Relaxed structures from a DFT study of the reaction Mg (adatom) + Al (top layer) → Mg (top layer) + Al (adatom) (an adatom's exchange into the top layer) on clean AlN(11-20)

They can include metastable forms and reference structures, such as a clean host or a free molecule. Learned potentials proposed many of the starting structures, and made any amorphous part.

A slab (Al40H16MgN40), relaxed in r2SCAN+rVV10 with the first 32 atoms held:
97
Lattice="10.7519 0 0 0 9.9456 0 0 0 22.5" pbc="T T F"
H 3.729 1.994 6
H 9.105 1.994 6
H 1.647 4.48 6
H 7.022 4.48 6
H 3.729 6.966 6
H 9.105 6.966 6
H 1.647 9.453 6
H 7.022 9.453 6
H 1.376 2.213 6.469
H 6.752 2.213 6.469
H 4 4.699 6.469
H 9.376 4.699 6.469
H 1.376 7.186 6.469
H 6.752 7.186 6.469
H 4 9.672 6.469
H 9.376 9.672 6.469
Al 0.896 0 7.3
Al 6.272 0 7.3
N 0.896 1.898 7.3
N 6.272 1.898 7.3
Al 4.48 2.486 7.3
Al 9.856 2.486 7.3
N 4.48 4.385 7.3
N 9.856 4.385 7.3
Al 0.896 4.973 7.3
Al 6.272 4.973 7.3
N 0.896 6.871 7.3
N 6.272 6.871 7.3
Al 4.48 7.459 7.3
Al 9.856 7.459 7.3
N 4.48 9.357 7.3
N 9.856 9.357 7.3
Al 3.56 0.021 8.847
Al 1.816 2.506 8.841
Al 7.195 2.507 8.844
Al 3.561 4.999 8.842
Al 8.937 5.001 8.844
Al 7.197 7.48 8.847
Al 8.939 0.016 8.855
N 3.597 1.91 8.861
N 8.975 1.905 8.858
N 1.779 4.398 8.857
N 7.155 4.397 8.862
N 3.594 6.887 8.872
N 8.984 6.888 8.863
Al 1.811 7.482 8.854
N 1.775 9.367 8.873
N 7.154 9.368 8.864
Al 0.879 0.01 10.407
Al 6.268 0.014 10.4
N 0.914 1.909 10.39
N 6.285 1.913 10.388
Al 4.495 2.501 10.387
Al 9.864 2.495 10.39
N 4.466 4.404 10.388
N 9.845 4.391 10.385
Al 0.874 4.988 10.373
Al 6.261 4.995 10.389
N 0.908 6.888 10.43
N 6.278 6.892 10.389
Al 4.497 7.486 10.404
Al 9.846 7.478 10.434
N 4.463 9.381 10.398
N 9.843 9.378 10.409
N 8.956 1.911 11.946
N 1.798 4.399 11.92
N 8.946 6.848 11.924
Al 3.578 0.008 12.001
N 3.588 1.906 11.954
Al 1.815 2.503 11.967
Al 7.18 2.495 11.983
N 7.148 4.383 11.954
Al 3.581 4.99 11.977
Al 8.925 4.994 11.969
N 3.598 6.892 11.986
Al 1.811 7.471 11.985
Al 7.202 7.459 11.986
N 1.781 9.358 12.004
N 7.175 9.364 11.965
Al 8.967 9.942 12.039
Al 6.14 0.128 13.32
Al 0.71 0.185 13.328
Al 4.636 2.6 13.315
Al 9.983 2.582 13.324
Al 0.735 4.976 13.285
Al 6.113 5.084 13.317
Al 4.663 7.576 13.401
N 6.277 1.899 13.486
N 0.917 1.962 13.48
N 4.464 4.373 13.485
N 9.827 4.374 13.485
N 6.305 6.847 13.496
N 4.505 9.361 13.481
Mg 9.854 7.492 13.614
N 9.85 9.456 13.573
N 1.075 6.743 13.662
Al 2.39 6.954 14.875
